Relaxed point defects in In2Si2O7 (P21/c)

Each is one defect in a periodic cell, named by the atoms that it adds and removes. Nearby atoms may have rearranged, and its site needn't be the most stable one. Unless it was free, the lattice is the bulk crystal's, which may come from another functional.

Si in place of one O atom (In16O55Si17, charge -2), loosely relaxed in r2SCAN:
88
Lattice="-8.769 0 -5.3274 0 -10.3435 0 -1.274 0 10.7472" pbc="T T T"
O -8.436 -8.28 -3.877
O -5.697 -9.858 -3.283
Si -8.512 -3.794 -3.201
In -6.172 -1.582 -3.123
O -6.194 -7.121 -2.843
O -4.433 -5.154 -2.652
O -7.309 -3.209 -2.262
In -7.337 -8.784 -2.146
O -7.809 -0.483 -1.964
Si -5.158 -6.358 -1.869
O -5.071 -2.153 -1.371
O -4.041 -7.379 -1.287
O -8.698 -7.189 -1.289
Si -3.9 -1.198 -0.781
Si -8.656 -1.159 -0.732
O -5.96 -5.672 -0.604
In -1.519 -3.647 -0.45
In -6.448 -3.601 -0.399
O -6.505 -8.473 -0.193
O -1.887 -8.503 -0.193
O -9.378 -10.304 0.045
O -4.659 -0.019 0.033
O -2.876 -1.928 0.233
O -7.605 -1.873 0.283
In -2.928 -6.725 0.425
In -7.616 -6.739 0.497
O -8.124 -4.698 0.615
O -3.244 -4.646 0.665
Si -5.438 -9.191 0.805
Si -0.814 -9.206 0.793
O -5.345 -3.043 1.308
O -9.011 -8.174 1.374
O -4.329 -8.164 1.395
O -0.657 -2.594 1.505
Si -8.952 -4.076 1.897
Si -4.184 -4.041 1.859
O -6.284 -9.861 2.041
O -1.661 -9.853 2.042
In -6.805 -1.573 2.232
In -2.224 -1.531 2.28
O -2.071 -6.987 2.422
O -6.846 -7.029 2.495
O -4.89 -5.339 2.491
O -9.643 -5.361 2.602
O -7.878 -3.309 2.823
O -3.278 -3.299 2.979
In -7.948 -8.759 3.144
In -3.199 -8.747 3.133
O -0.637 -4.793 3.056
O -8.408 -0.447 3.32
Si -5.699 -6.359 3.44
O -3.775 -0.456 3.385
Si -1.157 -6.247 3.544
O -9.51 -7.593 4.02
O -4.645 -7.458 4.028
O -5.711 -2.158 3.976
O -1.074 -2.123 4.071
Si -4.594 -1.168 4.62
Si -9.239 -1.076 4.596
O -6.275 -5.62 4.739
O -2.092 -5.745 4.791
In -7.061 -3.587 4.922
In -2.413 -3.642 4.922
O -2.439 -8.471 5.097
O -7.177 -8.491 5.172
O -5.358 -0.028 5.447
Si -9.226 -4.638 5.601
O -3.537 -1.898 5.608
O -8.134 -1.628 5.627
In -3.716 -6.754 5.816
In -8.367 -6.866 5.878
Si -6.151 -9.204 6.213
Si -1.421 -9.153 6.153
O -3.997 -4.674 6.169
O -1.362 -3.099 6.684
O -5.965 -2.941 6.716
O -5.03 -8.184 6.793
O -2.261 -9.885 7.358
Si -4.885 -3.978 7.354
O -2.7 -7.246 7.603
In -2.733 -1.591 7.59
O -3.863 -3.246 8.386
In -3.88 -8.783 8.531
Si -1.752 -6.494 8.7
O -4.357 -0.483 8.732
O -1.573 -2.071 9.283
O -2.846 -5.871 9.726
O -1.335 -10.293 10.658

Si in place of one O atom (In16O55Si17, charge +3, atomic moments summing to 0.6 μB), loosely relaxed in r2SCAN:
88
Lattice="-8.769 0 -5.3274 0 -10.3435 0 -1.274 0 10.7472" pbc="T T T"
Si -8.032 -3.323 -4.306
O -8.386 -8.176 -3.915
O -5.688 -9.775 -3.359
In -5.941 -1.435 -3.146
O -6.198 -6.998 -2.887
O -4.44 -5.086 -2.537
O -9.11 -5.002 -2.328
In -7.297 -8.722 -2.169
Si -8.342 -3.632 -2.051
O -7.664 -0.511 -1.989
Si -5.151 -6.345 -1.826
O -5.104 -2.197 -1.401
O -4.004 -7.345 -1.27
O -8.713 -7.325 -1.205
Si -3.978 -1.145 -0.805
O -1.345 -5.667 -0.667
Si -8.486 -1.136 -0.726
O -5.983 -5.71 -0.553
In -1.973 -3.672 -0.585
In -6.336 -3.652 -0.261
O -6.481 -8.459 -0.205
O -1.794 -8.475 -0.204
O -4.727 -0.026 0.047
O -0.007 -0.017 0.021
O -2.961 -1.924 0.179
O -7.501 -1.83 0.332
In -7.62 -6.774 0.544
In -2.919 -6.772 0.491
O -8.102 -4.708 0.744
O -3.448 -4.724 0.735
Si -5.452 -9.167 0.836
Si -0.748 -9.174 0.814
O -0.825 -2.992 1.105
O -8.966 -8.323 1.411
O -4.295 -8.189 1.432
O -5.302 -2.978 1.41
Si -8.98 -3.989 1.932
Si -4.199 -4.022 2.003
O -1.574 -9.882 2.059
O -6.297 -9.823 2.086
In -2.218 -1.524 2.117
In -6.768 -1.51 2.275
O -6.771 -7.053 2.478
O -2.065 -6.998 2.476
O -5.003 -5.087 2.905
O -7.926 -3.239 2.937
O -3.103 -3.273 2.972
In -3.187 -8.75 3.174
In -7.932 -8.75 3.205
O -3.702 -0.479 3.36
Si -5.732 -6.401 3.532
O -8.338 -0.493 3.5
Si -1.107 -6.335 3.595
O -0.588 -2.416 3.857
O -5.677 -2.146 3.994
O -4.599 -7.396 4.108
O -9.337 -7.297 4.13
Si -9.365 -1.14 4.555
Si -4.55 -1.136 4.594
In -6.864 -3.743 4.701
O -6.577 -5.778 4.798
O -1.992 -5.71 4.829
In -2.566 -3.708 5.015
O -2.403 -8.481 5.148
O -7.111 -8.433 5.142
O -0.77 -0.137 5.247
O -5.333 -0.023 5.437
O -3.541 -1.917 5.592
O -8.704 -4.613 5.744
O -8.483 -2.038 5.735
In -3.569 -6.805 5.9
In -8.266 -6.747 5.879
Si -1.388 -9.251 6.144
O -4.189 -4.73 6.05
Si -6.073 -9.13 6.16
O -6.157 -3.037 6.636
O -1.31 -2.988 6.573
O -4.958 -8.162 6.813
Si -4.993 -4.012 7.282
O -2.226 -9.898 7.401
In -2.748 -1.565 7.55
O -2.716 -7.098 7.838
O -1.029 -5.102 8.072
O -3.926 -3.227 8.216
In -3.862 -8.772 8.562
O -4.446 -0.478 8.682
Si -1.723 -6.32 8.861
O -1.679 -2.168 9.285

Si in place of one O atom (In16O55Si17, charge +1, atomic moments summing to 0.7 μB), loosely relaxed in r2SCAN:
88
Lattice="-8.769 0 -5.3274 0 -10.3435 0 -1.274 0 10.7472" pbc="T T T"
Si -7.994 -3.301 -4.272
O -8.359 -8.168 -3.927
O -5.658 -9.782 -3.295
In -6.116 -1.479 -3.041
O -6.181 -6.963 -2.854
O -4.376 -5.126 -2.516
In -7.268 -8.677 -2.156
Si -8.242 -3.655 -2.065
O -7.807 -0.311 -1.863
Si -5.12 -6.347 -1.776
O -5.024 -2.208 -1.374
O -3.979 -7.377 -1.251
O -8.689 -7.286 -1.206
Si -3.96 -1.137 -0.787
O -1.365 -5.677 -0.653
Si -8.566 -1.105 -0.685
In -1.964 -3.643 -0.611
O -5.897 -5.758 -0.466
In -6.394 -3.649 -0.335
O -6.468 -8.452 -0.164
O -1.747 -8.47 -0.204
O -4.722 -0.005 0.044
O -2.958 -1.9 0.221
O -7.552 -1.748 0.365
In -2.895 -6.768 0.509
In -7.591 -6.779 0.558
O -3.412 -4.716 0.729
Si -0.703 -9.189 0.803
O -8.135 -4.789 0.814
Si -5.432 -9.163 0.86
O -0.8 -2.933 0.989
O -8.955 -8.362 1.403
O -4.266 -8.187 1.443
O -5.357 -3.023 1.372
Si -9.006 -4.003 1.935
O -1.556 -9.885 2.033
Si -4.219 -4.018 1.963
O -6.25 -9.819 2.124
In -2.116 -1.563 2.126
In -6.775 -1.516 2.251
O -6.76 -7.075 2.502
O -2.05 -7.014 2.492
O -4.972 -5.12 2.871
O -7.946 -3.237 2.911
O -0.448 -4.943 3.007
O -3.141 -3.263 2.953
In -7.919 -8.752 3.221
In -3.159 -8.767 3.176
O -8.386 -0.47 3.407
O -3.666 -0.484 3.354
Si -5.715 -6.398 3.535
Si -1.099 -6.309 3.6
O -0.573 -2.383 3.806
O -5.688 -2.127 3.959
O -4.594 -7.407 4.109
O -9.317 -7.273 4.121
Si -9.383 -1.163 4.474
Si -4.556 -1.132 4.564
In -6.928 -3.706 4.714
O -6.561 -5.758 4.785
O -2.004 -5.738 4.844
In -2.548 -3.725 4.97
O -2.398 -8.471 5.156
O -7.118 -8.448 5.179
O -0.939 -0.224 5.327
O -9.989 -0.032 5.434
O -5.306 0 5.418
O -8.49 -2.159 5.465
O -3.559 -1.94 5.555
O -8.717 -4.646 5.76
In -3.574 -6.815 5.909
In -8.245 -6.722 5.89
O -4.146 -4.766 6.052
Si -1.417 -9.257 6.173
Si -6.08 -9.16 6.2
O -1.319 -3.012 6.535
O -6.126 -3.102 6.591
O -4.959 -8.168 6.822
Si -4.985 -4.042 7.259
O -2.276 -9.861 7.429
In -2.807 -1.548 7.489
O -2.703 -7.1 7.847
O -1.094 -5.047 8.13
O -3.92 -3.246 8.187
In -3.862 -8.772 8.582
O -4.406 -0.461 8.721
Si -1.731 -6.313 8.881
O -1.759 -2.099 9.185

Si in place of one O atom (In16O55Si17, charge +5, atomic moments summing to 0.5 μB), loosely relaxed in r2SCAN:
88
Lattice="-8.769 0 -5.3274 0 -10.3435 0 -1.274 0 10.7472" pbc="T T T"
O -8.739 -0.018 -5.303
O -8.325 -8.228 -3.838
O -5.658 -9.919 -3.322
In -6.138 -1.617 -3.171
O -6.076 -6.994 -2.867
Si -8.797 -3.541 -2.649
O -7.221 -3.351 -2.46
O -4.23 -5.026 -2.364
In -7.223 -8.77 -2.109
O -7.751 -0.491 -2.035
Si -5.077 -6.336 -1.771
O -4.945 -2.241 -1.465
O -8.652 -7.298 -1.197
O -3.933 -7.33 -1.187
In -2.822 -3.929 -0.786
Si -8.577 -1.189 -0.828
Si -3.909 -1.141 -0.833
O -5.908 -5.681 -0.537
In -6.392 -3.627 -0.467
O -6.414 -8.437 -0.187
O -1.691 -8.377 -0.145
O -2.887 -2.019 0.129
O -4.695 -0.091 0.075
O -7.563 -1.911 0.193
O -8.051 -4.623 0.475
In -7.593 -6.729 0.552
In -3.045 -6.993 0.695
Si -5.466 -9.243 0.849
Si -0.708 -9.191 0.871
O -3.509 -4.938 0.865
O -0.581 -3.116 1.182
O -5.296 -3.029 1.27
O -8.942 -8.308 1.436
O -4.345 -8.321 1.57
Si -8.885 -3.982 1.718
O -6.354 -9.888 2.046
O -1.608 -9.904 2.039
Si -4.309 -4.054 2.039
In -6.776 -1.558 2.137
In -2.345 -1.492 2.093
O -9.489 -5.307 2.403
O -6.779 -7.033 2.528
O -2.083 -7.116 2.577
O -7.91 -3.254 2.811
O -0.482 -5.042 2.865
O -3.144 -3.309 2.913
O -5.18 -4.976 3.037
In -7.884 -8.754 3.206
In -3.226 -8.779 3.331
O -8.36 -0.474 3.404
O -3.714 -0.48 3.366
Si -5.82 -6.36 3.647
Si -1.092 -6.356 3.619
O -0.758 -2.39 3.684
O -5.675 -2.13 3.892
O -4.635 -7.304 4.195
O -9.344 -7.168 4.238
In -6.868 -3.651 4.647
Si -4.561 -1.17 4.579
Si -9.243 -1.086 4.57
O -6.774 -5.718 4.87
O -1.967 -5.73 4.861
In -2.569 -3.741 4.965
O -7.057 -8.511 5.183
O -2.399 -8.483 5.249
Si -9.858 -3.499 5.168
O -0.794 -0.185 5.264
O -5.275 -0.042 5.439
O -8.447 -2.19 5.545
O -3.559 -1.977 5.563
In -8.194 -6.913 5.959
In -3.532 -6.811 5.983
O -4.241 -4.798 5.964
Si -1.331 -9.279 6.176
Si -6.027 -9.22 6.241
O -1.321 -3 6.548
O -6.166 -3.106 6.579
O -4.908 -8.227 6.891
Si -4.977 -4.021 7.176
O -2.146 -9.9 7.471
In -2.721 -1.552 7.507
O -2.806 -6.82 8.073
O -3.843 -3.233 8.053
In -3.747 -8.727 8.626
Si -1.549 -6.121 8.813
O -4.281 -0.44 8.759
O -1.56 -2.278 9.418
O -2.063 -4.86 9.939

Si in place of one O atom (In16O55Si17, charge -1, atomic moments summing to 0.5 μB), loosely relaxed in r2SCAN:
88
Lattice="-8.769 0 -5.3274 0 -10.3435 0 -1.274 0 10.7472" pbc="T T T"
O -8.392 -8.346 -3.873
O -5.684 -9.874 -3.272
Si -8.587 -3.829 -3.214
In -6.182 -1.589 -3.159
O -6.146 -7.168 -2.811
O -4.449 -5.145 -2.669
O -7.355 -3.221 -2.339
In -7.315 -8.807 -2.109
O -7.824 -0.496 -1.994
Si -5.141 -6.346 -1.852
O -5.095 -2.147 -1.404
O -3.974 -7.305 -1.255
O -8.681 -7.201 -1.283
Si -8.67 -1.171 -0.762
Si -3.948 -1.167 -0.808
O -5.967 -5.656 -0.612
In -1.672 -3.551 -0.457
In -6.472 -3.6 -0.447
O -6.501 -8.439 -0.171
O -1.829 -8.438 -0.185
O -9.388 -10.326 0.038
O -4.706 -10.328 -0.016
O -7.618 -1.887 0.248
O -2.944 -1.889 0.23
In -7.62 -6.725 0.513
In -2.896 -6.705 0.475
O -8.126 -4.683 0.607
O -3.26 -4.627 0.638
Si -5.44 -9.171 0.817
Si -0.804 -9.225 0.795
O -5.372 -3.049 1.281
O -9.03 -8.171 1.389
O -4.308 -8.176 1.408
O -0.779 -2.723 1.404
Si -4.212 -4.036 1.842
Si -8.947 -4.046 1.88
O -6.289 -9.861 2.042
O -1.678 -9.855 2.029
In -6.813 -1.56 2.189
In -2.255 -1.523 2.271
O -2.062 -7 2.445
O -6.819 -7.065 2.486
O -4.878 -5.36 2.453
O -9.6 -5.319 2.636
O -7.887 -3.269 2.814
O -3.304 -3.297 2.965
In -7.943 -8.777 3.145
O -0.673 -4.815 3.066
In -3.201 -8.741 3.158
O -8.445 -0.469 3.318
Si -5.686 -6.361 3.427
O -3.776 -0.448 3.388
Si -1.154 -6.275 3.578
O -5.714 -2.134 3.943
O -9.459 -7.564 4.042
O -1.071 -2.141 4.011
O -4.63 -7.434 4.053
Si -4.591 -1.173 4.615
Si -9.271 -1.114 4.584
O -6.292 -5.599 4.693
O -2.066 -5.76 4.835
In -2.42 -3.658 4.902
In -7.023 -3.579 4.85
O -2.441 -8.466 5.132
O -7.131 -8.523 5.17
O -5.337 -0.053 5.475
O -3.534 -1.919 5.59
O -8.184 -1.689 5.618
Si -9.087 -4.687 5.651
In -8.308 -6.945 5.919
In -3.693 -6.76 5.861
O -4.018 -4.673 6.135
Si -6.118 -9.225 6.236
Si -1.409 -9.172 6.156
O -1.369 -3.088 6.663
O -5.984 -2.943 6.679
O -4.999 -8.206 6.819
Si -4.908 -3.982 7.315
O -2.257 -9.874 7.376
In -2.74 -1.589 7.569
O -2.767 -7.108 7.762
O -3.883 -3.249 8.351
In -3.859 -8.774 8.564
O -4.355 -0.477 8.725
Si -1.685 -6.433 8.769
O -1.594 -2.159 9.295
O -2.584 -5.699 9.945
O -1.408 -0.006 10.633

Si in place of one In atom (In15O56Si17, charge +1), loosely relaxed in r2SCAN:
88
Lattice="-8.769 0 -5.3274 0 -10.3435 0 -1.274 0 10.7472" pbc="T T T"
O -8.245 -8.363 -3.683
Si -8.306 -3.979 -3.463
In -6.027 -1.558 -3.261
O -5.885 -9.743 -3.175
O -6.293 -7.265 -2.733
O -8.934 -5.191 -2.583
O -7.312 -3.123 -2.486
Si -7.34 -8.629 -2.151
Si -5.165 -6.396 -1.852
O -7.949 -10.197 -1.793
O -5.071 -2.141 -1.457
O -8.574 -7.465 -1.353
O -3.979 -7.314 -1.238
Si -3.942 -1.161 -0.819
Si -8.655 -0.936 -0.752
O -6.016 -5.623 -0.686
O -1.274 -5.625 -0.657
O -6.488 -8.461 -0.481
In -1.791 -3.584 -0.507
In -6.519 -3.536 -0.511
O -1.669 -8.384 -0.128
O -4.668 -10.318 -0.024
O -7.539 -1.753 0.119
O -0.01 -0.027 0.068
O -2.923 -1.89 0.213
In -7.611 -6.731 0.491
In -2.891 -6.714 0.504
Si -5.497 -9.148 0.679
O -8.095 -4.677 0.662
O -3.416 -4.682 0.677
Si -0.717 -9.207 0.917
O -0.735 -3.072 1.261
O -5.405 -2.986 1.254
O -9.039 -8.118 1.441
O -4.401 -8.135 1.359
O -6.427 -9.794 1.868
Si -8.964 -4.013 1.893
Si -4.279 -3.978 1.884
O -1.703 -9.857 2.049
In -2.146 -1.556 2.194
In -6.825 -1.521 2.172
O -2.033 -7.086 2.447
O -6.797 -7.054 2.456
O -9.661 -5.192 2.736
O -5.03 -5.13 2.715
O -7.947 -3.228 2.886
O -3.239 -3.244 2.917
In -7.941 -8.732 3.198
In -3.29 -8.733 3.153
O -8.412 -0.427 3.423
Si -0.979 -6.381 3.464
Si -5.774 -6.319 3.494
O -3.863 -0.378 3.458
O -0.946 -1.97 3.877
O -5.766 -2.119 3.951
O -4.64 -7.315 4.109
O -9.341 -7.333 4.205
Si -9.296 -1.144 4.607
O -6.652 -5.66 4.712
O -1.809 -5.702 4.707
Si -4.667 -1.153 4.662
In -7.14 -3.602 4.85
In -2.381 -3.598 4.853
O -7.113 -8.454 5.214
O -2.414 -8.454 5.159
O -8.276 -1.923 5.616
O -3.563 -1.911 5.593
O -5.515 -0.181 5.68
O -0.731 -0.109 5.655
In -8.219 -6.752 5.921
In -3.54 -6.778 5.878
O -4.006 -4.739 6.015
O -8.7 -4.712 6.103
Si -6.174 -9.185 6.325
Si -1.431 -9.149 6.256
O -6.014 -3.068 6.598
O -1.341 -3.041 6.599
O -4.991 -8.218 6.868
Si -4.915 -4.092 7.225
O -2.284 -9.795 7.501
In -2.751 -1.568 7.544
O -2.728 -7.057 7.865
O -5.772 -5.31 7.898
O -3.913 -3.348 8.275
In -3.835 -8.761 8.629
O -4.377 -0.477 8.699
Si -1.687 -6.325 8.883
O -1.661 -2.126 9.293

In in place of one O atom (In17O55Si16, charge +1), loosely relaxed in r2SCAN:
88
Lattice="-8.769 0 -5.3274 0 -10.3435 0 -1.274 0 10.7472" pbc="T T T"
O -8.549 -0.007 -5.185
In -8.483 -4.695 -5.006
O -8.42 -8.161 -3.894
O -5.772 -9.916 -3.363
In -6.246 -1.623 -3.224
O -6.111 -7.151 -2.86
O -4.427 -5.151 -2.615
Si -8.908 -3.278 -2.501
O -7.305 -3.322 -2.347
In -7.329 -8.772 -2.183
O -7.822 -0.494 -1.915
Si -5.131 -6.374 -1.84
O -5.132 -2.15 -1.469
O -3.967 -7.356 -1.281
O -8.661 -7.126 -1.33
Si -4.011 -1.122 -0.917
O -1.27 -6.005 -0.76
Si -8.576 -1.174 -0.652
O -5.963 -5.683 -0.605
In -1.839 -3.474 -0.564
In -6.368 -3.621 -0.408
O -1.802 -8.624 -0.237
O -6.507 -8.432 -0.229
O -4.714 -10.297 -0.076
O -2.996 -1.838 0.132
O -7.522 -1.874 0.331
In -2.885 -6.794 0.437
In -7.618 -6.729 0.486
O -8.1 -4.674 0.669
O -3.373 -4.721 0.67
Si -5.449 -9.151 0.771
Si -0.707 -9.215 0.798
O -8.947 -8.287 1.327
O -5.308 -3 1.309
O -4.313 -8.167 1.392
O -0.646 -2.401 1.601
Si -8.962 -4.069 1.93
Si -4.183 -4.02 1.899
O -6.266 -9.86 2.004
O -1.601 -9.802 2.062
In -2.4 -1.38 2.077
In -6.756 -1.562 2.246
O -6.782 -7.04 2.442
O -2.087 -6.964 2.425
O -0.616 -4.831 2.743
O -9.598 -5.307 2.772
O -4.948 -5.139 2.757
O -7.927 -3.292 2.921
O -3.151 -3.243 2.92
In -7.856 -8.805 3.137
In -3.196 -8.683 3.136
O -8.286 -0.498 3.442
O -3.774 -0.383 3.359
Si -5.746 -6.338 3.469
Si -1.125 -6.219 3.49
O -5.603 -2.179 3.915
O -9.331 -7.587 4.033
O -4.646 -7.364 4.078
O -0.768 -2.456 4.129
Si -9.238 -1.155 4.604
Si -4.56 -1.134 4.582
O -6.571 -5.644 4.708
O -2.004 -5.678 4.759
In -6.91 -3.592 4.781
In -2.563 -3.68 4.995
O -7.062 -8.477 5.135
O -2.394 -8.459 5.094
O -0.818 -0.173 5.377
O -5.387 -0.094 5.447
O -3.487 -1.869 5.547
O -8.292 -2.112 5.559
In -3.626 -6.81 5.843
In -8.166 -6.856 5.879
Si -1.41 -9.205 6.144
O -4.133 -4.744 6.063
Si -6.121 -9.231 6.215
O -6.064 -3.033 6.63
O -1.393 -3.13 6.697
O -4.976 -8.246 6.802
Si -4.954 -4.021 7.289
O -2.249 -9.846 7.389
In -2.751 -1.539 7.528
O -2.681 -7.175 7.68
O -3.913 -3.227 8.235
In -3.861 -8.797 8.536
O -4.44 -0.476 8.597
Si -1.643 -6.558 8.747
O -1.701 -1.932 9.263

In in place of one O atom (In17O55Si16, charge +3), loosely relaxed in r2SCAN:
88
Lattice="-8.769 0 -5.3274 0 -10.3435 0 -1.274 0 10.7472" pbc="T T T"
O -8.739 -0.096 -5.305
O -8.356 -8.225 -3.929
O -5.697 -9.891 -3.344
In -6.146 -1.598 -3.212
O -6.144 -7.067 -2.887
O -4.406 -5.102 -2.553
Si -8.881 -3.449 -2.583
O -7.294 -3.28 -2.427
In -7.283 -8.763 -2.169
O -7.779 -0.481 -2.003
Si -5.135 -6.35 -1.831
O -5.062 -2.185 -1.451
O -3.97 -7.329 -1.255
O -8.702 -7.295 -1.239
Si -8.57 -1.164 -0.769
Si -3.983 -1.132 -0.846
O -5.989 -5.682 -0.599
O -1.247 -5.586 -0.642
In -2.146 -3.661 -0.516
In -6.394 -3.631 -0.436
O -1.732 -8.47 -0.24
O -6.474 -8.441 -0.21
O -4.72 -0.004 0.006
O -7.571 -1.912 0.243
O -2.973 -1.899 0.194
In -7.615 -6.762 0.513
In -2.896 -6.822 0.505
O -8.089 -4.703 0.688
Si -5.451 -9.166 0.82
Si -0.707 -9.219 0.778
O -3.473 -4.777 0.767
O -5.346 -2.994 1.305
O -0.74 -2.995 1.314
O -8.97 -8.309 1.399
O -4.299 -8.196 1.435
Si -8.91 -4.008 1.912
O -1.593 -9.855 2.01
Si -4.269 -4.003 1.978
O -6.299 -9.847 2.053
In -2.297 -1.451 2.128
In -6.806 -1.527 2.186
O -6.79 -7.053 2.479
O -2.082 -7.003 2.488
O -9.658 -5.125 2.821
O -5.105 -5 2.949
O -7.857 -3.272 2.932
O -3.158 -3.262 2.935
O -0.473 -4.972 2.957
In -7.938 -8.79 3.19
In -3.184 -8.704 3.185
O -8.431 -0.525 3.375
O -3.641 -0.403 3.403
Si -5.779 -6.379 3.54
Si -1.12 -6.318 3.599
O -0.802 -2.362 3.828
O -5.562 -2.073 3.867
O -9.364 -7.371 4.118
O -4.612 -7.339 4.096
Si -9.258 -1.226 4.591
Si -4.492 -1.095 4.606
In -6.552 -3.663 4.662
O -6.628 -5.736 4.807
O -2 -5.715 4.848
In -2.535 -3.697 5.004
O -7.107 -8.47 5.152
O -2.412 -8.472 5.166
O -0.794 -0.165 5.297
O -5.322 -0.02 5.425
In -9.278 -4.141 5.469
O -8.242 -2.081 5.568
O -3.5 -1.905 5.6
In -8.252 -6.801 5.894
In -3.595 -6.809 5.899
O -4.179 -4.731 6.015
Si -1.391 -9.253 6.154
Si -6.098 -9.192 6.203
O -6.031 -3.017 6.611
O -1.298 -3.027 6.624
O -4.974 -8.198 6.826
Si -4.945 -4.022 7.282
O -2.229 -9.897 7.413
In -2.68 -1.593 7.603
O -2.75 -7.032 7.846
O -3.849 -3.286 8.225
In -3.846 -8.783 8.55
O -4.344 -0.492 8.712
Si -1.695 -6.342 8.847
O -1.602 -2.337 9.411

In in place of one O atom (In17O55Si16, charge +5), loosely relaxed in r2SCAN:
88
Lattice="-8.769 0 -5.3274 0 -10.3435 0 -1.274 0 10.7472" pbc="T T T"
O -8.327 -8.626 -4.088
Si -8.288 -4.027 -3.489
O -5.652 -9.907 -3.383
In -6.15 -1.596 -3.108
O -6.255 -7.09 -2.92
O -9.059 -5.192 -2.691
O -7.261 -3.296 -2.466
In -7.213 -8.855 -2.14
Si -5.236 -6.318 -1.911
O -7.75 -0.502 -1.88
O -5.044 -2.177 -1.363
O -8.69 -7.396 -1.281
O -4.139 -7.371 -1.262
Si -3.921 -1.166 -0.775
O -6.062 -5.622 -0.678
Si -8.639 -1.168 -0.666
O -1.366 -5.747 -0.592
In -6.498 -3.574 -0.469
In -1.86 -3.637 -0.376
O -6.47 -8.39 -0.17
O -1.792 -8.716 -0.09
O -4.693 -10.3 -0.049
O -9.42 -0.059 0.21
O -2.889 -1.856 0.273
In -3.08 -6.695 0.412
O -7.602 -1.917 0.361
In -7.644 -6.67 0.459
O -3.417 -4.696 0.718
Si -5.376 -9.113 0.769
O -8.062 -4.616 0.923
O -0.648 -3.024 1.215
O -5.357 -3.062 1.292
Si -1.156 -8.669 1.448
O -4.213 -8.182 1.451
O -8.996 -8.12 1.47
O -6.174 -9.824 2.042
Si -9.067 -3.979 2.026
Si -4.213 -3.993 1.961
In -6.477 -1.532 2.101
O -1.771 -7.282 2.191
In -2.029 -1.599 2.25
O -1.697 -9.846 2.378
O -6.685 -6.971 2.371
O -9.701 -5.185 2.898
O -4.903 -5.115 2.855
O -3.168 -3.253 2.937
In -7.646 -8.677 3.03
O -8.301 -2.952 3.166
O -3.879 -0.655 3.249
In -3.496 -8.967 3.382
Si -1.002 -6.375 3.421
Si -5.723 -6.311 3.492
O -8.408 -0.265 3.555
O -5.807 -2.245 3.994
O -0.966 -2.185 4.015
O -9.489 -7.511 4.132
O -4.657 -7.376 4.108
Si -8.864 -1.717 4.177
O -2.014 -5.744 4.521
Si -4.635 -1.254 4.576
O -6.654 -5.718 4.701
In -2.395 -3.631 4.889
O -7.202 -8.476 5.096
In -6.946 -3.719 5.114
O -2.465 -8.511 5.226
O -5.319 -10.298 5.253
O -8.194 -1.996 5.6
O -3.565 -1.9 5.6
In -8.255 -6.784 5.847
In -3.552 -6.747 5.855
O -8.708 -4.745 6.042
Si -6.15 -9.209 6.098
O -3.984 -4.7 6.091
Si -1.359 -9.147 6.234
O -5.075 -8.138 6.694
O -1.442 -3.042 6.72
O -5.902 -2.976 6.757
Si -4.812 -4.035 7.353
O -2.178 -9.767 7.59
In -2.831 -1.552 7.55
O -2.851 -7.095 7.881
O -5.637 -5.211 8.077
O -3.772 -3.313 8.391
In -4.194 -8.738 8.453
O -4.352 -0.464 8.724
Si -1.804 -6.369 8.886
O -1.713 -1.545 9.481
In -1.428 -9.591 9.654

In in place of one O atom (In17O55Si16, charge -1), loosely relaxed in r2SCAN:
88
Lattice="-8.769 0 -5.3274 0 -10.3435 0 -1.274 0 10.7472" pbc="T T T"
O -8.354 -8.506 -3.843
O -5.66 -9.901 -3.226
Si -8.71 -3.81 -3.154
In -6.222 -1.603 -3.186
O -6.108 -7.233 -2.714
O -4.507 -5.122 -2.683
O -7.408 -3.225 -2.356
In -7.303 -8.83 -2.047
O -7.846 -0.5 -1.999
Si -5.127 -6.334 -1.814
O -5.126 -2.138 -1.426
O -8.672 -7.161 -1.278
O -3.91 -7.234 -1.223
Si -8.691 -1.17 -0.771
Si -3.996 -1.134 -0.834
O -5.953 -5.635 -0.584
In -6.492 -3.59 -0.473
In -1.751 -3.448 -0.469
O -1.795 -8.358 -0.159
O -4.787 -10.307 -0.062
O -6.517 -8.404 -0.121
O -9.398 -10.316 0.032
O -7.629 -1.875 0.234
O -3.023 -1.838 0.247
In -7.625 -6.695 0.535
In -2.901 -6.688 0.537
O -8.15 -4.666 0.538
O -3.215 -4.602 0.578
Si -0.823 -9.257 0.786
Si -5.447 -9.157 0.835
O -5.389 -3.097 1.275
O -9.028 -8.166 1.386
O -4.279 -8.204 1.409
O -0.87 -2.706 1.407
Si -4.206 -4.072 1.792
Si -8.936 -4.034 1.833
O -1.726 -9.878 2
O -6.279 -9.853 2.065
In -6.822 -1.538 2.175
O -4.769 -5.511 2.257
In -2.325 -1.524 2.289
O -6.835 -7.021 2.522
O -2.029 -6.992 2.464
O -9.508 -5.35 2.587
O -7.867 -3.251 2.733
O -3.353 -3.344 2.962
In -7.929 -8.776 3.142
In -3.173 -8.754 3.171
O -0.79 -4.722 3.216
O -8.488 -0.464 3.281
Si -5.595 -6.373 3.363
O -3.781 -0.434 3.413
Si -1.173 -6.258 3.63
O -5.724 -2.08 3.929
O -9.484 -7.614 4.003
O -4.63 -7.503 4.032
O -1.099 -2.13 4
O -5.948 -5.449 4.606
Si -4.576 -1.181 4.632
Si -9.302 -1.108 4.557
In -6.981 -3.58 4.772
O -2.123 -5.817 4.881
In -2.419 -3.703 4.9
O -2.455 -8.464 5.147
O -7.079 -8.666 5.154
In -9.064 -4.813 5.605
O -3.516 -1.964 5.569
O -8.224 -1.603 5.622
O -5.233 -0.102 5.6
In -3.78 -6.744 5.866
In -8.249 -7.147 5.988
Si -1.415 -9.162 6.16
O -3.967 -4.664 6.231
Si -6.08 -9.281 6.282
O -1.382 -3.093 6.653
O -5.996 -2.931 6.658
O -5.01 -8.197 6.853
Si -4.934 -3.959 7.327
O -2.262 -9.867 7.379
In -2.745 -1.586 7.549
O -2.808 -7.039 7.793
O -3.943 -3.193 8.376
In -3.827 -8.746 8.589
Si -1.635 -6.429 8.725
O -4.351 -0.446 8.741
O -1.58 -2.216 9.271
O -2.321 -5.546 9.964
O -1.542 -0.032 10.534
